Relaxed point defects in YCuOS (P4/nmm)

Each is one defect in a periodic cell, named by the atoms that it adds and removes. Nearby atoms may have rearranged, and its site needn't be the most stable one. Unless it was free, the lattice is the bulk crystal's, which may come from another functional.

One O vacancy (Cu32O31S32Y32, charge +2), relaxed in r2SCAN:
127
Lattice="7.6178 7.6178 -8.3499 7.6178 -7.6178 -8.3499 -7.6178 7.6178 -8.3499" pbc="T T T"
S 6.665 6.669 -22.313
Cu 6.681 4.746 -20.888
Cu 4.75 6.676 -20.863
Cu 4.75 10.467 -20.862
Cu 6.659 8.571 -20.847
S 4.76 4.759 -19.435
S 8.566 4.77 -19.423
S 4.753 8.571 -19.411
Y 2.856 3.019 -18.034
Y 10.474 2.863 -17.861
Y 6.63 2.814 -17.838
Y 6.645 6.65 -17.821
Y 2.856 6.705 -17.833
Y 2.856 10.436 -17.833
O 2.857 4.766 -16.751
O 2.856 12.374 -16.75
O 10.475 0.952 -16.726
O 14.278 0.953 -16.65
O 1.122 2.688 -16.698
O 4.591 2.688 -16.698
O 8.556 2.848 -16.726
O 6.6 4.695 -16.699
O 10.474 4.748 -16.695
O 8.548 6.644 -16.698
O 0.962 6.652 -16.671
O 4.751 6.652 -16.671
O 2.856 8.57 -16.672
O 6.652 8.57 -16.705
O 0.961 10.49 -16.671
O 6.67 0.953 -16.649
Y 8.608 0.953 -15.565
Y 12.341 0.953 -15.565
Y 0.994 4.726 -15.561
Y 4.719 4.726 -15.561
Y 8.555 4.741 -15.576
Y 0.994 12.415 -15.561
Y 0.945 8.571 -15.537
Y 4.767 8.571 -15.537
Y 0.791 0.953 -15.363
Y 4.922 0.953 -15.363
S 2.857 -0.89 -14.004
S 6.666 -0.949 -13.963
S 10.474 -0.943 -13.984
S 2.856 2.79 -14.003
S -0.953 2.854 -13.962
S 6.666 2.853 -13.962
S 10.475 2.852 -13.984
S 2.855 6.637 -13.966
S -0.96 6.664 -13.976
S 6.672 6.664 -13.976
S -0.959 10.476 -13.976
S 2.856 10.501 -13.966
Cu 10.474 -2.852 -12.566
Cu 6.649 -2.872 -12.538
Cu 2.857 -2.836 -12.53
Cu 0.97 -0.955 -12.494
Cu 4.743 -0.955 -12.494
Cu 8.581 -0.941 -12.512
Cu 6.672 0.953 -12.497
Cu 10.474 0.955 -12.534
Cu 8.581 2.85 -12.512
Cu 0.972 2.855 -12.493
Cu 4.741 2.854 -12.494
Cu 2.856 4.738 -12.531
Cu -0.937 4.777 -12.537
Cu 6.649 4.777 -12.538
Cu -2.855 6.689 -12.537
Cu 0.952 6.664 -12.51
Cu 4.759 6.663 -12.512
Cu -0.969 8.57 -12.539
Cu 2.856 8.569 -12.536
Cu -2.854 10.454 -12.539
Cu 0.952 10.474 -12.51
Cu 2.856 0.946 -12.441
S 8.57 -2.858 -11.086
S 4.764 -2.848 -11.073
S 0.939 0.951 -11.055
S 4.773 0.951 -11.055
S 8.578 0.954 -11.061
S -2.858 4.766 -11.085
S 0.948 4.751 -11.073
S 4.764 4.751 -11.074
S 8.57 4.766 -11.086
S 0.926 8.569 -11.079
S 4.787 8.569 -11.08
S -2.918 8.572 -11.045
Y -4.761 6.505 -9.684
Y 6.701 -4.803 -9.488
Y 2.856 -0.962 -9.477
Y 6.685 -0.968 -9.472
Y -0.972 2.873 -9.472
Y 2.856 2.867 -9.477
Y 6.685 2.873 -9.472
Y -0.988 6.709 -9.488
Y 2.857 6.66 -9.511
Y 6.701 6.709 -9.488
O 4.775 -4.77 -8.376
O 2.856 0.952 -8.35
O 6.678 0.952 -8.355
O 0.938 6.676 -8.376
O 4.775 6.676 -8.376
O 6.732 -2.922 -8.349
O 4.783 -0.974 -8.349
O -2.867 2.872 -8.321
O 0.93 2.88 -8.349
O 4.783 2.88 -8.349
O -1.018 4.827 -8.35
O 2.857 4.774 -8.346
O 6.731 4.828 -8.35
O -6.497 6.835 -8.348
O -3.026 6.835 -8.348
Y 4.776 -2.876 -7.227
Y 0.942 0.953 -7.222
Y 4.771 0.953 -7.222
Y -2.898 4.798 -7.211
Y 0.937 4.782 -7.227
Y 4.776 4.782 -7.227
S 2.856 -0.961 -5.642
S -0.945 2.858 -5.626
S 2.856 2.871 -5.643
Cu 2.856 0.957 -4.27
Cu 2.857 -2.856 -4.217
Cu 0.949 -0.928 -4.186
Cu -0.936 0.953 -4.19
Cu 0.948 2.837 -4.188
Cu -2.857 2.856 -4.161
S 1.013 0.955 -2.695
